Relaxed surfaces of Ti2NbSn (Fm-3m)

Miller indices refer to the conventional cell with roughly a = 6.6 Å. A slab's termination, or an adsorbate's site, needn't be the most stable one. Unless it was free, the lattice is the bulk crystal's, which may come from another functional.

A (310) slab (10 Nb, 10 Sn and 20 Ti atoms, net moment 2.8 μB), relaxed in r2SCAN:
40
Lattice="6.5807 0 0 0 10.405 0 0 0 24.1445" pbc="T T F"
Sn 0.005 4.186 7.45
Ti 1.63 9.47 7.493
Nb 3.292 4.18 7.624
Ti 4.938 9.42 7.556
Ti 1.712 2.096 8.341
Ti 4.878 2.093 8.339
Sn 3.277 7.286 8.297
Nb 6.571 7.436 8.381
Ti 1.678 5.25 9.456
Ti 4.906 5.248 9.452
Nb 3.297 10.398 9.467
Sn 0.006 0.075 9.551
Nb 0.004 3.113 10.494
Sn 3.296 3.14 10.482
Ti 1.628 8.305 10.464
Ti 4.941 8.314 10.455
Ti 1.666 1.072 11.574
Ti 4.924 1.072 11.579
Nb 3.291 6.248 11.572
Sn 6.576 6.241 11.581
Ti 1.633 4.13 12.565
Ti 4.956 4.13 12.57
Nb 0.001 9.36 12.572
Sn 3.286 9.366 12.564
Sn 0.006 2.063 13.662
Nb 3.294 2.089 13.65
Ti 1.651 7.293 13.69
Ti 4.918 7.303 13.68
Sn 3.297 5.128 14.594
Nb 0.007 5.209 14.678
Ti 1.616 10.36 14.693
Ti 4.968 10.358 14.689
Ti 1.587 3.109 15.805
Ti 5.002 3.106 15.804
Nb 3.281 8.171 15.763
Sn 6.568 8.321 15.848
Nb 0.002 1.023 16.521
Ti 1.647 6.187 16.588
Sn 3.295 1.017 16.694
Ti 4.92 6.137 16.651

A (531) slab (10 Nb, 10 Sn and 20 Ti atoms, net moment 0.8 μB), relaxed in r2SCAN with the first 16 atoms held:
40
Lattice="8.0597 0 0 -1.3433 7.9469 0 0 0 25.6253" pbc="T T F"
Nb 1.343 7.039 10.727
Ti 1.343 1.589 11.005
Sn 0 4.087 11.283
Ti 6.716 6.585 11.561
Nb 6.716 1.135 11.839
Ti 5.373 3.633 12.117
Sn 4.03 6.13 12.396
Ti 4.03 0.681 12.674
Nb 2.687 3.179 12.952
Ti 1.343 5.676 13.23
Sn 1.343 0.227 13.508
Ti 0 2.725 13.786
Nb 6.716 5.222 14.064
Ti 5.373 7.72 14.342
Sn 5.373 2.271 14.62
Ti 4.03 4.768 14.898
Nb 5.23 0.945 7.684
Ti 4.053 3.309 7.723
Sn 2.73 5.906 7.925
Ti 2.725 0.479 8.259
Nb 1.407 2.96 8.553
Ti 0.038 5.417 8.763
Sn 8.042 0.035 8.989
Ti 6.682 2.582 9.308
Nb 5.38 5.03 9.599
Ti 4.022 7.525 9.898
Sn 4.036 2.038 10.228
Ti 2.699 4.524 10.421
Nb 2.677 7.269 15.213
Ti 2.669 1.843 15.46
Sn 1.334 4.323 15.632
Ti 0.006 6.784 16.086
Nb 0.019 1.402 16.281
Ti 6.744 3.799 16.595
Sn 5.363 6.334 16.91
Ti 5.413 0.967 17.134
Nb 3.908 3.409 17.348
Ti 2.615 5.919 17.568
Sn 2.708 0.519 17.975
Ti 1.38 3.026 18.084

A (211) slab (8 Nb, 8 Sn and 16 Ti atoms), relaxed in r2SCAN:
32
Lattice="4.6532 0 0 0 11.3981 0 0 0 24.1829" pbc="T T F"
Sn 0 7.757 7.41
Ti 0 10.69 7.403
Nb 0 1.906 7.576
Ti 0 4.912 7.552
Ti 2.327 0.855 8.73
Sn 2.327 3.754 8.676
Ti 2.327 6.662 8.659
Nb 2.327 9.523 8.723
Ti 0 2.865 10.039
Sn 0 0.038 10.128
Nb 0 5.746 10.063
Ti 0 8.62 10.1
Nb 2.327 1.906 11.428
Ti 2.327 4.743 11.436
Sn 2.327 7.604 11.415
Ti 2.327 10.44 11.41
Ti 0 6.655 12.748
Ti 0 0.958 12.773
Sn 0 3.795 12.768
Nb 0 9.492 12.755
Ti 2.327 2.779 14.083
Nb 2.327 5.653 14.12
Ti 2.327 8.534 14.145
Sn 2.327 11.361 14.056
Nb 0 1.875 15.46
Ti 0 4.736 15.524
Sn 0 7.645 15.508
Ti 0 10.544 15.452
Ti 2.327 6.486 16.631
Nb 2.327 9.492 16.607
Ti 2.327 0.709 16.78
Sn 2.327 3.641 16.773

A (531) slab (10 Nb, 10 Sn and 20 Ti atoms, net moment 1.6 μB), relaxed in r2SCAN with the first 16 atoms held:
40
Lattice="8.0597 0 0 -1.3433 7.9469 0 0 0 25.6253" pbc="T T F"
Ti 6.716 6.585 10.727
Nb 6.716 1.135 11.005
Ti 5.373 3.633 11.283
Sn 4.03 6.13 11.561
Ti 4.03 0.681 11.839
Nb 2.687 3.179 12.117
Ti 1.343 5.676 12.396
Sn 1.343 0.227 12.674
Ti 0 2.725 12.952
Nb 6.716 5.222 13.23
Ti 5.373 7.72 13.508
Sn 5.373 2.271 13.786
Ti 4.03 4.768 14.064
Nb 2.687 7.266 14.342
Ti 2.687 1.816 14.62
Sn 1.343 4.314 14.898
Ti 2.739 0.233 7.62
Nb 1.242 2.983 7.904
Ti 0.081 5.371 8.016
Sn 6.66 7.889 8.135
Ti 6.774 2.536 8.523
Nb 5.449 5 8.826
Ti 4.013 7.46 9.066
Sn 4.059 2.123 9.274
Ti 2.68 4.622 9.542
Nb 1.335 7.042 9.938
Ti 1.35 1.596 10.109
Sn 0.021 4.073 10.503
Ti -0.021 6.795 15.218
Nb -0.005 1.373 15.453
Ti 6.702 3.923 15.668
Sn 5.312 6.352 16.057
Ti 5.377 0.951 16.329
Nb 4.066 3.413 16.567
Ti 2.612 5.862 16.857
Sn 2.714 0.476 17.197
Ti 1.334 3.018 17.393
Nb -0.037 5.376 17.542
Ti -0.013 0.18 17.773
Sn 6.688 2.643 18.163
